Relaxed structures from a DFT study of SiH3 adsorbed on Ni-terminated δ-Ni2Si(100) (axes b < a < c)

They can include metastable forms and reference structures, such as a clean host or a free molecule. Learned potentials proposed many of the starting structures, and made any amorphous part.

A slab (H3Ni48Si25), relaxed in rev-vdW-DF2 with the first 32 atoms held:
76
Lattice="10.2355 0 0 -0.551 10.2207 0 0 0 22.5" pbc="T T F"
Ni 0.311 1.679 6
Ni 7.85 4.234 6
Ni 5.154 6.789 6
Ni 2.457 9.344 6
Ni 4.737 0.949 6.646
Ni 2.041 3.504 6.646
Ni 9.58 6.059 6.646
Ni 6.883 8.614 6.646
Si 9.008 0.055 6.872
Si 6.311 2.61 6.872
Si 3.615 5.165 6.872
Si 0.918 7.72 6.872
Si 2.542 1.332 7.232
Si -0.155 3.887 7.232
Si 7.384 6.443 7.232
Si 4.687 8.998 7.232
Ni 8.507 2.226 7.459
Ni 5.81 4.782 7.459
Ni 3.114 7.337 7.459
Ni 0.417 9.892 7.459
Ni 6.777 0.401 8.104
Ni 4.081 2.956 8.104
Ni 1.384 5.511 8.104
Ni 8.923 8.067 8.104
Ni 0.762 2.154 8.508
Ni 8.3 4.709 8.508
Ni 5.604 7.264 8.508
Ni 2.907 9.819 8.508
Ni 9.268 0.329 9.154
Ni 6.571 2.884 9.154
Ni 3.874 5.439 9.154
Ni 1.178 7.994 9.154
Si 4.996 1.222 9.329
Si 2.295 3.781 9.343
Si 9.84 6.333 9.347
Si 7.146 8.884 9.343
Si 8.738 2.465 9.78
Si 6.036 5.025 9.78
Si 3.341 7.57 9.787
Si 0.638 10.131 9.787
Ni 2.778 1.578 9.921
Ni 0.082 4.136 9.931
Ni 7.619 6.693 9.931
Ni 4.92 9.247 9.921
Ni 1.804 5.956 10.542
Ni 9.344 8.51 10.542
Ni 7.218 0.819 10.566
Ni 4.474 3.419 10.566
Ni 0.342 1.723 11.045
Ni 7.894 4.28 11.035
Ni 5.196 6.822 11.045
Ni 2.466 9.354 11.04
Ni 4.678 0.886 11.57
Ni 2.036 3.489 11.583
Ni 9.564 6.043 11.575
Ni 6.868 8.609 11.583
Si 6.286 2.583 11.943
Si 2.475 1.328 12.226
Ni 8.494 2.203 12.234
Ni 5.787 4.767 12.234
Ni 3.088 7.297 12.233
Si 4.687 8.931 12.226
Ni 0.378 9.864 12.233
Si -0.164 3.876 12.259
Si 3.544 5.089 12.296
Si 7.373 6.433 12.259
Si 0.855 7.654 12.284
Si 8.385 10.201 12.296
Ni 1.342 5.478 12.909
Ni 8.892 8.023 12.909
Ni 6.708 0.395 12.961
Ni 4.078 2.887 12.96
Si 4.81 1.026 13.991
H 6.38 0.859 14.496
H 4.559 2.585 14.496
H 4.012 0.184 14.924

A slab (H3Ni48Si25), relaxed in rev-vdW-DF2 with the first 32 atoms held:
76
Lattice="10.2355 0 0 -0.551 10.2207 0 0 0 22.5" pbc="T T F"
Ni 0.311 1.679 6
Ni 7.85 4.234 6
Ni 5.154 6.789 6
Ni 2.457 9.344 6
Ni 4.737 0.949 6.646
Ni 2.041 3.504 6.646
Ni 9.58 6.059 6.646
Ni 6.883 8.614 6.646
Si 9.008 0.055 6.872
Si 6.311 2.61 6.872
Si 3.615 5.165 6.872
Si 0.918 7.72 6.872
Si 2.542 1.332 7.232
Si -0.155 3.887 7.232
Si 7.384 6.443 7.232
Si 4.687 8.998 7.232
Ni 8.507 2.226 7.459
Ni 5.81 4.782 7.459
Ni 3.114 7.337 7.459
Ni 0.417 9.892 7.459
Ni 6.777 0.401 8.104
Ni 4.081 2.956 8.104
Ni 1.384 5.511 8.104
Ni 8.923 8.067 8.104
Ni 0.762 2.154 8.508
Ni 8.3 4.709 8.508
Ni 5.604 7.264 8.508
Ni 2.907 9.819 8.508
Ni 9.268 0.329 9.154
Ni 6.571 2.884 9.154
Ni 3.874 5.439 9.154
Ni 1.178 7.994 9.154
Si 9.825 6.318 9.241
Si 4.997 1.223 9.354
Si 2.312 3.769 9.351
Si 7.133 8.899 9.351
Si 8.734 2.461 9.796
Si 6.032 5.021 9.796
Si 3.357 7.575 9.777
Si 0.641 10.148 9.777
Ni 2.779 1.584 9.943
Ni 0.086 4.125 9.897
Ni 7.609 6.696 9.897
Ni 4.926 9.248 9.943
Ni 7.196 0.849 10.545
Ni 4.505 3.398 10.545
Ni 1.845 5.908 10.562
Ni 9.294 8.549 10.562
Ni 2.502 9.392 11.025
Ni 0.355 1.705 11.063
Ni 7.878 4.263 11.07
Ni 5.178 6.834 11.063
Ni 9.554 6.032 11.44
Ni 4.722 0.932 11.586
Ni 2.009 3.509 11.599
Ni 6.889 8.583 11.599
Si 0.904 7.706 11.775
Ni 8.487 2.186 12.238
Si -0.18 3.877 12.213
Ni 5.771 4.76 12.238
Si 7.375 6.417 12.213
Si 2.529 1.325 12.271
Si 6.248 2.544 12.285
Si 3.527 5.103 12.312
Ni 3.085 7.328 12.271
Si 4.681 8.985 12.271
Ni 0.409 9.862 12.271
Si 8.4 10.185 12.312
Ni 6.746 0.365 12.908
Ni 4.047 2.923 12.908
Ni 1.275 5.554 12.967
Ni 8.971 7.96 12.967
Si 0.581 7.364 14.154
H 0.811 5.739 14.499
H 9.181 7.506 14.499
H 1.228 8.047 15.308
